MnFe2CuTe4 (P-42m)

MnFe2CuTe4 was modelled from MnCu3Te4 (P-43m; itself a constructed crystal) by replacing 66.7% of the Cu by Fe in an ordered pattern.

Method
VASP relaxed the cell in PBEsol, with PBE PAW potentials (Mn_pv, Fe, Cu, Te), a 500 eV cutoff, Gaussian smearing of 0.1 eV. A copy was also relaxed with the machine-learned potential MACE-MPA-0.

Computing times, on virtual CPUs of a shared Intel Xeon server
Method | k-points | One run
PBEsol (VASP) | 6×6×6 | not given
MACE-MPA-0 | n/a | under 1 s on 1 CPU
PBEsol+DMFT (w2dynamics) | 6×6×6 | 11 min on 8 CPUs
One run is the wall time to compute the 8-atom cell from scratch, at fixed geometry with those k-points, plus any analysis of its bands, orbitals and charges, which differs between methods. DMFT's k-points and times are for primitive cells, which can have fewer atoms, and one run covers its bands and all the iterations of its loop.

The formation energy's elemental references include antiferromagnetic fcc Mn. The anisotropy is the energy with the spins across an axis, as a mean over such directions, less that with them along it. Here that axis is the crystal's main axis of symmetry. It is the spin-orbit part alone, with no dipolar or shape energy, for a perfectly ordered crystal at 0 K, from the magnetic force theorem on a finer k-mesh than the one listed (in the first method, 12×12×10). In tests on 17 metals, PBEsol gave the measured sign for 16, but came within a factor of two for only 10. A semiconductor whose gap it closes can get the wrong sign, as MnTe did. Bulk MnFe2CuTe4 was computed with parallel spins. At its relaxed geometry under PBEsol, one antiparallel start ends about 60 meV per magnetic atom lower, so the moment, gap and stability given are not the ground state's.

Structure
The crystal is tetragonal (P-42m). Its primitive cell in POSCAR format:
MnFe2CuTe4
1.0
5.3008 0 0
0 5.3008 0
0 0 6.2408
Mn Fe Cu Te
1 2 1 4
Direct
0.5 0.5 0.5
0 0.5 0.5
0.5 0 0.5
0.5 0.5 0
0.2291 0.2291 0.2384
0.2291 0.7709 0.7616
0.7709 0.7709 0.2384
0.7709 0.2291 0.7616

Properties
Method | Formation energy (eV/atom) | Spin moment per atom (μB) | Volume per atom (Å³) | Magnetocrystalline anisotropy (positive for an easy axis), in meV/atom
PBEsol | 0.070 | 0.74 | 21.92 | 0.014
MACE-MPA-0 | −0.041 | n/a | 25.78 | n/a

It has no band gap in PBEsol. r2SCAN in the program GPAW has no result, as it relaxes the crystal to another structure. The hybrid HSE06 in the program VASP has no result, as it failed a test of convergence. Dynamical mean-field theory (PBEsol+DMFT in w2dynamics; U = 6.6 eV and J = 0.82 eV on Fe d; U = 6 eV and J = 0.76 eV on Mn d; a static U of 2 eV on Te p) describes the paramagnet at 600 K. Such results depend on U and J, and some true Mott insulators stay metals. The paramagnet is a bad metal, in which d electrons of Mn and Fe scatter too strongly to form quasiparticles, so it has no mass enhancement. It has unscreened d moments of up to 3.0 μB.

Stability
At 0 K, MACE-MPA-0 finds no imaginary vibration in a supercell of 64 atoms. In PBEsol it is unstable against its elements.